Relaxed crystal structures

Mn3GaGe4 (P-4n2), relaxed in r2SCAN:
{"group": "P-4n2", "cell": {"a": 5.894, "c": 14.143}, "sites": [["Mn", "2a", 0, 0, 0], ["Mn", "4e", 0, 0, 0.3315], ["Mn", "2d", 0, 0.5, 0.75], ["Mn", "4h", 0, 0.5, 0.0792], ["Ga", "4f", 0.1692, 0.3308, 0.25], ["Ge", "8i", 0.272, 0.1647, 0.4455], ["Ge", "8i", 0.3091, 0.3317, 0.6541]]}
